Relaxed structures: amorphous Co68B16Hf16

A learned potential made each cell by melting and quenching, and DFT then relaxed it at 0 K.

A cell of the glass, with its volume free (16 B, 68 Co and 16 Hf atoms), relaxed in r2SCAN:
100
Lattice="10.4999 0 0 0 10.4999 0 0 0 10.4999" pbc="T T T"
B 5.633 6.58 0.07
Co 2.882 0.27 0.158
Co 5.451 3.134 0.16
Co 0.158 4.479 0.221
Co 9.679 2.225 0.266
Co 1.596 2.563 0.275
Co 10.17 6.89 0.429
Co 3.531 6.426 0.477
Hf 1.867 8.442 0.554
Hf 8.123 10.487 0.689
Co 7.603 6.519 0.969
B 8.874 8.164 1.089
Co 4.948 9.824 1.358
Co 6.324 1.459 1.54
Co 3.937 1.63 1.497
Hf 7.902 3.869 1.543
Co 5.533 5.151 1.501
Hf 0.582 0.718 1.739
Hf 3.122 4.066 1.676
Co 5.338 7.536 1.777
Co 1.493 5.846 1.888
Co 0.283 3.507 2.273
Co 7.456 8.413 2.403
Co 10.252 8.822 2.492
Co 2.568 9.929 2.557
Co 8.82 1.833 2.718
Hf 9.682 6.175 2.807
Co 5.412 3.302 2.879
B 3.866 8.442 2.868
Co 1.904 7.696 3.05
Co 3.829 6.332 3.214
Co 2.228 2.091 3.312
Co 7.129 10.41 3.336
B 6.879 1.987 3.385
Hf 4.509 0.346 3.71
Hf 6.593 5.97 3.723
B 0.124 2.109 3.787
Co 5.632 8.36 3.967
Co 9.638 3.897 4.352
Hf 1.701 4.809 4.449
Co 7.302 3.593 4.582
Hf 8.688 8.447 4.738
Hf 1.093 10.436 4.717
Co 0.607 7.786 4.758
Co 3.221 8.633 4.863
Co 5.919 1.617 5.13
Hf 8.549 1.261 5.151
Hf 4.588 3.923 5.202
B 10.226 6.059 5.17
Co 3.131 1.832 5.363
Co 4.594 6.584 5.44
Co 8.353 5.498 5.551
Co 6.64 9.79 5.62
Co 0.588 2.489 5.79
B 5.14 8.512 5.919
Co 6.913 7.34 6.269
B 6.67 2.881 6.423
B 2.656 9.739 6.433
Co 1.523 6.717 6.511
Co 4.494 10.41 6.498
Co 0.031 4.677 6.596
Co 9.641 7.167 6.788
Co 8.698 3.201 6.908
Co 6.313 4.892 6.852
Co 2.471 3.432 7.008
Co 3.494 5.569 7.113
Co 8.523 9.699 7.139
Co 6.843 0.904 7.238
Co 10.191 0.894 7.221
Co 2.021 1.031 7.204
Co 4.676 2.097 7.229
Co 3.672 8.119 7.244
B 1.63 5.086 7.722
Hf 0.783 8.885 7.774
Co 8.408 5.551 7.923
Co 6.007 8.841 7.961
B 6.672 6.548 8.069
Co 6.722 2.999 8.454
Co 0.549 3.056 8.457
Co 4.599 3.978 8.485
Co 3.092 9.98 8.552
Co 4.867 6.508 8.694
Co 8.52 1.395 8.764
Co 0.156 5.882 8.751
Co 2.417 7.008 8.844
B 9.573 10.213 8.874
Co 3.07 2.145 9.075
Hf 8.478 7.896 9.076
Co 8.809 3.73 9.32
Co 0.855 0.721 9.392
Hf 5.431 0.674 9.471
Co 2.484 4.572 9.481
Co 6.726 5.159 9.598
Co 4.272 8.5 9.862
B 8.834 5.574 10.108
B 4.643 5.005 10.18
B 7.343 2.195 10.27
B 1.493 6.117 10.42
Co 6.484 8.534 10.461
Co 10.161 9.35 10.492

A cell of the glass, with its volume free (16 B, 68 Co and 16 Hf atoms), relaxed in r2SCAN:
100
Lattice="10.4714 0 0 0 10.4714 0 0 0 10.4714" pbc="T T T"
Hf 7.199 8.695 0.043
Co 9.873 9.684 0.241
Hf 4.279 2.553 0.342
Co 2.908 4.749 0.305
Hf 7.687 5.73 0.279
Co 1.132 2.853 0.429
Co 7.078 2.767 0.831
Hf 2.225 10.393 0.786
Co 5.338 4.869 1.083
Co 5.43 7.25 1.113
Co 9.434 7.479 1.095
B 8.914 3.743 1.191
Co 4.836 9.638 1.449
Hf 2.773 7.222 1.494
Co 8.015 0.299 1.581
Co 10.204 1.108 1.738
B 8.979 9.107 2.049
B 3.586 4.381 2.132
B 0.457 6.719 2.103
Co 5.882 1.119 2.224
Co 0.618 8.846 2.232
Co 1.6 5.017 2.289
Co 2.418 2.746 2.39
Co 10.427 3.251 2.514
Co 9.52 5.349 2.451
Co 7.342 4.372 2.576
B 6.266 6.23 2.619
Co 7.144 8.29 2.677
Co 5.156 3.216 2.798
B 4.832 8.052 2.847
Co 3.719 0.995 2.987
Co 8.238 2.169 3.032
Co 2.819 9.323 3.102
Co 4.278 6.022 3.164
Co 1.29 0.606 3.432
Co 9.583 7.639 3.568
Co 9.466 10.328 3.665
Co 7.174 0.092 3.786
B 1.444 3.805 3.921
Co 7.898 6.177 3.989
Co 5.049 9.7 3.966
Co 3.484 4.201 4.321
Co 5.819 4.964 4.477
Hf 1.341 6.264 4.476
Co 3.431 7.733 4.538
Co 0.851 8.869 4.625
Co 5.878 7.418 4.65
Co 2.458 2.131 4.83
Co 7.573 3.561 4.781
Hf 10.176 2.389 4.996
Co 8.009 8.775 5.026
Hf 5.243 1.875 5.063
Co 9.626 5.041 5.557
Hf 2.706 10.282 5.622
Co 7.977 1.131 5.691
Co 1.602 4.073 5.892
Co 6.292 10.035 6.031
Co 10.167 10.307 5.964
B 3.458 3.387 6.205
Co 7.286 5.768 6.174
Co 4.485 8.644 6.354
Hf 3.933 5.96 6.544
Hf 9.722 7.533 6.495
Co 5.454 3.923 6.565
Co 8.113 3.49 6.925
Co 6.677 7.804 6.916
Co 2.084 7.895 6.865
Co 1.315 1.726 7.005
B 4.776 0.246 7.082
Co 0.957 5.787 7.295
Co 3.815 1.89 7.477
Co 9.331 1.59 7.574
Co 10.364 3.685 7.569
Hf 8.128 9.793 7.899
B 3.843 7.989 8.041
Co 9.091 5.502 8.063
Co 3.162 9.914 8.054
Hf 6.362 2.034 8.247
Co 6.832 4.972 8.309
Co 5.618 9.414 8.401
Hf 0.678 9.82 8.378
Hf 2.334 3.837 8.463
B 7.701 7.053 8.475
B 0.87 7.339 8.509
B 0.243 2.242 8.975
Co 4.665 4.671 9.034
Co 2.752 6.552 9.005
Co 5.584 6.99 8.955
Co 2.158 1.373 9.226
Co 9.411 7.724 9.209
Co 8.799 3.51 9.516
Co 4.359 0.403 9.651
Co 8.801 1.146 9.896
B 6.267 3.867 9.925
Co 3.945 8.485 10.026
B 0.355 1.034 10.216
Co 6.475 0.608 10.327
Hf 0.292 5.436 10.328
B 4.301 6.186 10.314
Co 1.064 8.028 10.364

A cell of the glass, with its volume free (16 B, 68 Co and 16 Hf atoms), relaxed in r2SCAN:
100
Lattice="10.4738 0 0 0 10.4738 0 0 0 10.4738" pbc="T T T"
B 8.728 10.264 0.105
Hf 0.648 3.579 0.186
Co 9.183 5.922 0.446
Hf 3.939 7.477 0.539
Co 4.967 5.066 0.566
Co 0.162 9.519 0.558
B 6.185 8.558 0.685
Co 6.771 0.028 0.77
Co 1.082 1.118 1.092
Hf 0.935 7.1 1.14
Co 5.656 2.691 1.224
Co 6.722 6.63 1.313
Co 8.661 3.694 1.461
Co 4.447 9.973 1.467
Co 9.028 1.06 1.566
Co 2.697 5.065 1.605
B 7.394 2.045 1.717
Hf 3.121 2.094 2.009
Hf 8.481 8.611 1.99
Co 2.276 9.63 2.085
B 4.516 4.103 2.288
B 8.314 5.735 2.251
B 0.056 0.031 2.422
Co 0.486 4.931 2.451
Co 6.629 4.486 2.577
Co 5.834 8.371 2.67
Co 4.881 6.025 2.844
Co 2.96 7.345 2.96
Hf 6.248 0.441 3.263
Hf 0.039 2.601 3.259
Co 0.468 8.741 3.283
B 4.173 9.123 3.347
Co 9.773 6.632 3.383
Co 7.681 2.526 3.685
Co 1.418 0.614 3.794
Co 7.255 6.765 3.752
Co 3.784 0.52 3.902
Co 4.922 2.964 3.915
Co 9.273 0.29 4.002
Co 8.624 4.602 3.977
Hf 2.801 4.848 4.148
B 6.902 8.743 4.276
B 2.969 2.34 4.415
Co 2.528 8.983 4.514
Co 8.914 8.519 4.671
Co 4.676 7.412 4.809
Co 1.25 6.985 4.876
Co 0.226 4.846 4.953
Hf 5.96 5.159 5.295
Co 9.282 2.666 5.596
Co 7.623 10.238 5.557
Co 9.03 6.489 5.701
Co 0.415 9.114 5.679
Co 0.142 0.89 5.816
Co 1.571 2.882 5.785
Hf 5.032 9.703 5.85
Co 2.311 0.251 5.958
Co 4.035 1.742 5.975
Co 6.929 7.716 6.044
B 3.806 6.26 6.143
Hf 6.587 2.09 6.263
Co 3.845 4.039 6.27
Co 8.164 4.491 6.42
Co 2.64 8.114 6.698
Co 1.986 5.604 6.885
Co 10.388 4.471 7.179
Co 0.258 7.242 7.155
Co 8.716 8.808 7.311
Co 8.847 0.888 7.372
B 2.451 1.756 7.437
Co 4.837 7.587 7.458
B 8.687 2.89 7.569
Co 0.304 2.281 7.818
Co 3.653 0.13 7.902
B 6.611 8.306 8.031
Co 4.423 2.598 8.082
Co 6.644 3.898 8.062
Co 6.739 10.402 8.07
Co 2.166 3.709 8.245
Hf 8.095 6.327 8.245
Hf 0.952 9.957 8.156
Hf 4.511 5.302 8.386
B 3.426 8.717 8.604
B 8.921 10.085 8.878
Co 1.864 7.582 9.038
Co 0.297 5.774 9.052
Co 9.059 4.054 9.167
Co 5.235 9.146 9.395
Co 2.182 1.612 9.496
Co 9.896 7.973 9.46
Co 6.066 6.921 9.631
Co 10.073 1.119 9.702
Hf 7.679 1.954 9.693
Co 7.691 8.705 9.744
B 5.539 3.421 9.777
Co 2.426 5.496 9.846
Hf 4.741 1.066 9.985
Co 3.519 3.446 10.274
Co 2.669 9.84 10.251
Co 7.118 4.654 10.376

A cell of the glass, with its volume free (16 B, 68 Co and 16 Hf atoms), relaxed in r2SCAN:
100
Lattice="10.4724 0 0 0 10.4724 0 0 0 10.4724" pbc="T T T"
Co 7.263 7.513 0.134
Co 6.171 9.784 0.225
Hf 10.191 0.556 0.417
Co 7.616 1.183 0.496
B 5.217 8.002 0.456
Hf 9.137 5.608 0.607
Co 3.266 7.365 0.551
Co 9.939 8.032 0.64
Co 2.241 1.022 0.725
B 4.039 1.852 0.848
B 3.434 5.38 1.215
Co 4.54 3.669 1.442
Co 1.439 6.02 1.503
Co 8.204 9.387 1.54
Hf 3.991 9.88 1.515
Hf 1.811 3.348 1.577
Co 7.172 3.511 1.684
Hf 5.919 5.906 1.757
Co 5.792 1.679 1.9
Co 9.582 3.165 1.878
B 6.655 10.4 2.192
Co 6.072 8.434 2.344
Hf 1.369 8.595 2.361
Co 8.227 7.191 2.484
B 10.21 6.656 2.568
Co 8.546 1.132 2.685
Co 0.48 1.176 2.748
Co 3.758 7.03 2.711
Co 3.761 1.957 2.985
Co 3.245 4.678 3.282
Co 0.379 4.796 3.277
Co 9.515 8.994 3.386
Co 5.657 3.936 3.504
Co 5.264 0.046 3.691
Co 2.284 0.237 3.662
Hf 8.264 4.902 3.801
Co 1.887 6.417 4.061
Co 7.485 9.934 4.112
Co 9.785 2.868 4.167
Co 9.984 6.958 4.515
Hf 1.898 2.719 4.641
Hf 6.806 2.039 4.69
Hf 3.677 8.705 4.674
Hf 6.874 7.459 4.826
Co 4.431 6.014 4.888
Hf 9.81 0.545 5.1
Co 0.958 8.767 5.125
Co 4.05 1.064 5.252
Co 4.427 3.41 5.328
Co 6.385 4.976 5.731
Co 5.907 9.839 5.931
Co 1.869 0.208 6.013
Hf 0.227 4.839 5.985
Co 9.019 8.713 6.041
Co 8.581 3.411 6.17
Co 2.913 4.843 6.321
Co 1.972 6.971 6.29
Co 8.569 6.109 6.429
B 10.289 7.202 6.577
Co 7.703 0.59 6.661
Co 0.562 2.165 6.669
B 2.552 8.831 6.97
Co 5.453 1.622 7.108
Co 3.15 2.193 7.118
B 9.118 1.817 7.247
Hf 4.695 7.429 7.177
Co 3.928 10.209 7.197
B 7.422 4.683 7.402
Co 0.689 8.621 7.605
Co 7.351 8.776 7.618
Co 9.833 0.04 7.898
Hf 4.953 4.204 7.921
Co 7.383 2.805 8.108
Co 1.721 3.78 8.052
Co 6.988 6.481 8.192
B 5.529 9.657 8.191
Co 0.576 6.082 8.349
Co 9.102 4.741 8.508
Co 2.547 7.382 8.649
Co 9.174 7.483 8.589
Hf 1.88 0.389 8.657
Co 6.683 0.646 8.843
Co 10.199 2.422 8.804
B 8.593 1.244 8.97
B 6.016 8.248 9.185
Co 4.409 0.858 9.418
Co 4.073 8.966 9.415
B 10.352 9.092 9.371
Co 4.951 6.482 9.587
Co 8.366 9.569 9.625
Co 3.272 2.935 9.789
Co 6.829 4.826 9.823
Co 2.62 5.357 9.765
B 1.303 2.376 9.916
Co 0.528 4.244 10.048
Co 5.829 2.697 10.099
Co 8.544 3.115 10.254
B 4.549 4.665 10.287
B 1.205 6.962 10.257
Co 1.638 8.983 10.293
